Relaxed structures from a DFT study of SiHCl adsorbed on Si-terminated tetragonal WSi2(112)

They can include metastable forms and reference structures, such as a clean host or a free molecule. Learned potentials proposed many of the starting structures, and made any amorphous part.

A slab (ClHSi61W24), relaxed in rev-vdW-DF2 with the first 48 atoms held:
87
Lattice="12.8777 0 0 -3.2607 9.6582 0 0 0 25" pbc="T T F"
Si 3.079 3.092 6
Si 9.518 3.092 6
Si -0.154 6.311 6
Si 6.285 6.311 6
Si 3.051 9.531 6
Si 9.49 9.531 6
Si 5.51 2.3 6.67
Si 11.949 2.3 6.67
Si 2.276 5.519 6.67
Si 8.715 5.519 6.67
Si -0.957 8.739 6.67
Si 5.482 8.739 6.67
W 1.479 1.485 7.322
W 7.918 1.485 7.322
W 4.685 4.705 7.322
W 11.124 4.705 7.322
W 1.451 7.924 7.322
W 7.89 7.924 7.322
Si 3.887 0.671 7.973
Si 10.326 0.671 7.973
Si 0.654 3.89 7.973
Si 7.093 3.89 7.973
Si 3.86 7.109 7.973
Si 10.299 7.109 7.973
Si 3.085 3.098 8.643
Si 9.524 3.098 8.643
Si -0.148 6.317 8.643
Si 6.29 6.317 8.643
Si 3.057 9.537 8.643
Si 9.496 9.537 8.643
W 5.493 2.283 9.294
W 11.932 2.283 9.294
W 2.26 5.503 9.294
W 8.699 5.503 9.294
W -0.973 8.722 9.294
W 5.465 8.722 9.294
Si 1.462 1.468 9.946
Si 7.901 1.468 9.946
Si 4.668 4.688 9.946
Si 11.107 4.688 9.946
Si 1.435 7.907 9.946
Si 7.874 7.907 9.946
Si 3.893 0.676 10.616
Si 10.332 0.676 10.616
Si 0.66 3.896 10.616
Si 7.099 3.896 10.616
Si 3.866 7.115 10.616
Si 10.304 7.115 10.616
W 3.075 3.086 11.273
W 9.517 3.086 11.268
W -0.16 6.307 11.274
W 6.281 6.316 11.276
W 3.053 9.524 11.277
W 9.488 9.529 11.285
Si 5.51 2.295 11.879
Si 11.93 2.303 11.892
Si 2.266 5.515 11.874
Si 8.709 5.522 11.88
Si -0.965 8.734 11.883
Si 5.486 8.744 11.918
Si 1.494 1.462 12.715
Si 7.91 1.439 12.775
Si 4.67 4.662 12.755
Si 11.12 4.67 12.752
Si 1.436 7.885 12.754
Si 7.862 7.896 12.767
W 3.921 0.705 13.184
W 10.372 0.722 13.23
W 0.698 3.938 13.181
W 7.126 3.92 13.177
W 3.871 7.131 13.167
W 10.325 7.142 13.186
Si 3.096 3.041 13.894
Si 9.528 3.049 13.869
Si 6.301 6.233 13.88
Si -0.154 6.252 13.894
Si 3.06 9.48 13.893
Si 9.5 9.454 13.9
Si -0.55 2.136 14.373
Si 5.748 2.199 14.385
Si 2.521 5.412 14.37
Si 8.985 5.381 14.388
Si -0.676 8.605 14.383
Si 5.612 8.465 14.5
Si 10.037 0.324 15.743
H 7.813 9.42 16.663
Cl 8.897 1.614 16.938

A slab (ClHSi61W24), relaxed in rev-vdW-DF2 with the first 48 atoms held:
87
Lattice="12.8777 0 0 -3.2607 9.6582 0 0 0 25" pbc="T T F"
Si 3.079 3.092 6
Si 9.518 3.092 6
Si -0.154 6.311 6
Si 6.285 6.311 6
Si 3.051 9.531 6
Si 9.49 9.531 6
Si 5.51 2.3 6.67
Si 11.949 2.3 6.67
Si 2.276 5.519 6.67
Si 8.715 5.519 6.67
Si -0.957 8.739 6.67
Si 5.482 8.739 6.67
W 1.479 1.485 7.322
W 7.918 1.485 7.322
W 4.685 4.705 7.322
W 11.124 4.705 7.322
W 1.451 7.924 7.322
W 7.89 7.924 7.322
Si 3.887 0.671 7.973
Si 10.326 0.671 7.973
Si 0.654 3.89 7.973
Si 7.093 3.89 7.973
Si 3.86 7.109 7.973
Si 10.299 7.109 7.973
Si 3.085 3.098 8.643
Si 9.524 3.098 8.643
Si -0.148 6.317 8.643
Si 6.29 6.317 8.643
Si 3.057 9.537 8.643
Si 9.496 9.537 8.643
W 5.493 2.283 9.294
W 11.932 2.283 9.294
W 2.26 5.503 9.294
W 8.699 5.503 9.294
W -0.973 8.722 9.294
W 5.465 8.722 9.294
Si 1.462 1.468 9.946
Si 7.901 1.468 9.946
Si 4.668 4.688 9.946
Si 11.107 4.688 9.946
Si 1.435 7.907 9.946
Si 7.874 7.907 9.946
Si 3.893 0.676 10.616
Si 10.332 0.676 10.616
Si 0.66 3.896 10.616
Si 7.099 3.896 10.616
Si 3.866 7.115 10.616
Si 10.304 7.115 10.616
W 3.072 3.088 11.27
W 9.523 3.089 11.281
W -0.158 6.31 11.284
W 6.281 6.308 11.271
W 3.044 9.528 11.271
W 9.484 9.533 11.277
Si 5.505 2.299 11.883
Si 11.95 2.303 11.922
Si 2.282 5.499 11.884
Si 8.72 5.511 11.879
Si -0.966 8.736 11.882
Si 5.477 8.729 11.872
Si 1.42 7.938 12.716
Si 1.434 1.476 12.768
Si 7.872 1.469 12.758
Si 4.654 4.702 12.764
Si 11.103 4.678 12.77
Si 7.849 7.904 12.752
W 3.917 0.7 13.181
W 10.346 0.679 13.165
W 0.712 3.933 13.234
W 7.125 3.923 13.181
W 10.331 7.14 13.185
W 3.907 7.156 13.179
Si 3.055 3.102 13.872
Si 9.434 3.106 13.885
Si -0.234 6.317 13.903
Si 6.232 6.318 13.889
Si 3.001 9.546 13.891
Si 9.43 9.537 13.89
Si 2.111 5.908 14.347
Si 5.416 2.521 14.4
Si 8.592 5.779 14.383
Si -1.081 8.996 14.389
Si 5.382 8.973 14.372
Si 11.652 2.441 14.502
Si 0.422 3.418 15.727
H 1.282 2.481 16.512
Cl -0.157 4.899 17.099

A slab (ClHSi61W24), relaxed in rev-vdW-DF2 with the first 48 atoms held:
87
Lattice="12.8777 0 0 -3.2607 9.6582 0 0 0 25" pbc="T T F"
Si 3.079 3.092 6
Si 9.518 3.092 6
Si -0.154 6.311 6
Si 6.285 6.311 6
Si 3.051 9.531 6
Si 9.49 9.531 6
Si 5.51 2.3 6.67
Si 11.949 2.3 6.67
Si 2.276 5.519 6.67
Si 8.715 5.519 6.67
Si -0.957 8.739 6.67
Si 5.482 8.739 6.67
W 1.479 1.485 7.322
W 7.918 1.485 7.322
W 4.685 4.705 7.322
W 11.124 4.705 7.322
W 1.451 7.924 7.322
W 7.89 7.924 7.322
Si 3.887 0.671 7.973
Si 10.326 0.671 7.973
Si 0.654 3.89 7.973
Si 7.093 3.89 7.973
Si 3.86 7.109 7.973
Si 10.299 7.109 7.973
Si 3.085 3.098 8.643
Si 9.524 3.098 8.643
Si -0.148 6.317 8.643
Si 6.29 6.317 8.643
Si 3.057 9.537 8.643
Si 9.496 9.537 8.643
W 5.493 2.283 9.294
W 11.932 2.283 9.294
W 2.26 5.503 9.294
W 8.699 5.503 9.294
W -0.973 8.722 9.294
W 5.465 8.722 9.294
Si 1.462 1.468 9.946
Si 7.901 1.468 9.946
Si 4.668 4.688 9.946
Si 11.107 4.688 9.946
Si 1.435 7.907 9.946
Si 7.874 7.907 9.946
Si 3.893 0.676 10.616
Si 10.332 0.676 10.616
Si 0.66 3.896 10.616
Si 7.099 3.896 10.616
Si 3.866 7.115 10.616
Si 10.304 7.115 10.616
W 3.081 3.087 11.266
W 9.521 3.079 11.276
W -0.158 6.309 11.273
W 6.283 6.314 11.277
W 3.043 9.528 11.27
W 9.485 9.531 11.275
Si 5.501 2.299 11.88
Si 2.274 5.52 11.875
Si 8.715 5.514 11.881
Si -0.964 8.729 11.878
Si 5.462 8.749 11.855
Si 11.935 2.288 11.955
Si 1.493 1.48 12.672
Si 7.886 1.457 12.766
Si 4.662 4.67 12.769
Si 11.122 4.667 12.762
Si 1.429 7.886 12.762
Si 7.889 7.894 12.758
W 3.904 0.702 13.181
W 10.334 0.703 13.243
W 0.701 3.918 13.175
W 7.117 3.923 13.175
W 3.876 7.14 13.179
W 10.332 7.143 13.185
Si 3.083 3.044 13.889
Si 9.501 3.069 13.872
Si -0.154 6.246 13.895
Si 6.302 6.247 13.894
Si 3.043 9.501 13.886
Si 9.496 9.49 13.873
Si 5.666 8.583 14.307
Si 5.688 2.232 14.392
Si 2.451 5.436 14.365
Si 8.928 5.434 14.396
Si -0.729 8.625 14.38
Si -0.463 2.16 14.596
Si 10.666 1.155 15.751
H 9.735 1.928 16.633
Cl 8.056 9.225 16.992

A slab (ClHSi61W24), relaxed in rev-vdW-DF2 with the first 48 atoms held:
87
Lattice="12.8777 0 0 -3.2607 9.6582 0 0 0 25" pbc="T T F"
Si 3.079 3.092 6
Si 9.518 3.092 6
Si -0.154 6.311 6
Si 6.285 6.311 6
Si 3.051 9.531 6
Si 9.49 9.531 6
Si 5.51 2.3 6.67
Si 11.949 2.3 6.67
Si 2.276 5.519 6.67
Si 8.715 5.519 6.67
Si -0.957 8.739 6.67
Si 5.482 8.739 6.67
W 1.479 1.485 7.322
W 7.918 1.485 7.322
W 4.685 4.705 7.322
W 11.124 4.705 7.322
W 1.451 7.924 7.322
W 7.89 7.924 7.322
Si 3.887 0.671 7.973
Si 10.326 0.671 7.973
Si 0.654 3.89 7.973
Si 7.093 3.89 7.973
Si 3.86 7.109 7.973
Si 10.299 7.109 7.973
Si 3.085 3.098 8.643
Si 9.524 3.098 8.643
Si -0.148 6.317 8.643
Si 6.29 6.317 8.643
Si 3.057 9.537 8.643
Si 9.496 9.537 8.643
W 5.493 2.283 9.294
W 11.932 2.283 9.294
W 2.26 5.503 9.294
W 8.699 5.503 9.294
W -0.973 8.722 9.294
W 5.465 8.722 9.294
Si 1.462 1.468 9.946
Si 7.901 1.468 9.946
Si 4.668 4.688 9.946
Si 11.107 4.688 9.946
Si 1.435 7.907 9.946
Si 7.874 7.907 9.946
Si 3.893 0.676 10.616
Si 10.332 0.676 10.616
Si 0.66 3.896 10.616
Si 7.099 3.896 10.616
Si 3.866 7.115 10.616
Si 10.304 7.115 10.616
W 3.081 3.084 11.266
W 9.532 3.102 11.332
W -0.158 6.312 11.274
W 6.276 6.312 11.269
W 3.041 9.53 11.274
W 9.499 9.525 11.287
Si 5.502 2.291 11.88
Si 11.932 2.302 11.928
Si 2.275 5.521 11.872
Si 8.715 5.511 11.879
Si -0.964 8.727 11.88
Si 5.47 8.735 11.88
Si 1.491 1.463 12.691
Si 11.13 4.705 12.728
Si 1.43 7.894 12.746
Si 7.837 7.908 12.738
Si 7.868 1.452 12.751
Si 4.652 4.68 12.751
W 3.908 0.7 13.186
W 10.34 0.679 13.16
W 0.708 3.915 13.158
W 7.111 3.926 13.175
W 3.886 7.143 13.19
W 10.326 7.139 13.185
Si 9.389 3.027 13.938
Si 3.059 3.076 13.882
Si -0.169 6.256 13.896
Si 6.224 6.323 13.882
Si 3.016 9.536 13.894
Si 9.455 9.466 13.895
Si -0.575 2.118 14.45
Si 5.481 2.438 14.393
Si 2.317 5.556 14.368
Si 8.57 5.765 14.361
Si -0.791 8.667 14.385
Si 5.436 8.914 14.392
Si 10.697 2.94 15.896
H 9.965 2.014 16.815
Cl 11.105 4.664 17.014

A slab (ClHSi61W24), relaxed in rev-vdW-DF2 with the first 48 atoms held:
87
Lattice="12.8777 0 0 -3.2607 9.6582 0 0 0 25" pbc="T T F"
Si 3.079 3.092 6
Si 9.518 3.092 6
Si -0.154 6.311 6
Si 6.285 6.311 6
Si 3.051 9.531 6
Si 9.49 9.531 6
Si 5.51 2.3 6.67
Si 11.949 2.3 6.67
Si 2.276 5.519 6.67
Si 8.715 5.519 6.67
Si -0.957 8.739 6.67
Si 5.482 8.739 6.67
W 1.479 1.485 7.322
W 7.918 1.485 7.322
W 4.685 4.705 7.322
W 11.124 4.705 7.322
W 1.451 7.924 7.322
W 7.89 7.924 7.322
Si 3.887 0.671 7.973
Si 10.326 0.671 7.973
Si 0.654 3.89 7.973
Si 7.093 3.89 7.973
Si 3.86 7.109 7.973
Si 10.299 7.109 7.973
Si 3.085 3.098 8.643
Si 9.524 3.098 8.643
Si -0.148 6.317 8.643
Si 6.29 6.317 8.643
Si 3.057 9.537 8.643
Si 9.496 9.537 8.643
W 5.493 2.283 9.294
W 11.932 2.283 9.294
W 2.26 5.503 9.294
W 8.699 5.503 9.294
W -0.973 8.722 9.294
W 5.465 8.722 9.294
Si 1.462 1.468 9.946
Si 7.901 1.468 9.946
Si 4.668 4.688 9.946
Si 11.107 4.688 9.946
Si 1.435 7.907 9.946
Si 7.874 7.907 9.946
Si 3.893 0.676 10.616
Si 10.332 0.676 10.616
Si 0.66 3.896 10.616
Si 7.099 3.896 10.616
Si 3.866 7.115 10.616
Si 10.304 7.115 10.616
W 3.088 3.087 11.292
W 9.507 3.091 11.273
W -0.141 6.322 11.322
W 6.287 6.303 11.266
W 3.047 9.533 11.272
W 9.483 9.53 11.27
Si 5.503 2.289 11.883
Si 11.936 2.294 11.88
Si 2.258 5.522 11.924
Si 8.707 5.513 11.879
Si -0.955 8.729 11.885
Si 5.482 8.739 11.874
Si 1.427 1.464 12.741
Si 7.898 1.457 12.747
Si 4.696 4.684 12.704
Si 11.074 4.669 12.744
Si 1.46 7.926 12.719
Si 7.863 7.896 12.756
W 3.916 0.702 13.188
W 10.352 0.704 13.189
W 0.664 3.9 13.159
W 7.115 3.921 13.186
W 3.91 7.137 13.155
W 10.326 7.141 13.177
Si 3.045 3.021 13.899
Si 9.488 3.092 13.893
Si -0.25 6.238 13.927
Si 6.274 6.297 13.883
Si 3.046 9.483 13.892
Si 9.43 9.539 13.883
Si 5.682 2.227 14.389
Si 11.911 2.465 14.392
Si 2.624 5.325 14.445
Si 8.731 5.614 14.394
Si 5.537 8.76 14.374
Si -1.102 8.982 14.375
Si 1.189 6.514 15.824
H 1.637 7.846 16.355
Cl 0.133 5.603 17.374
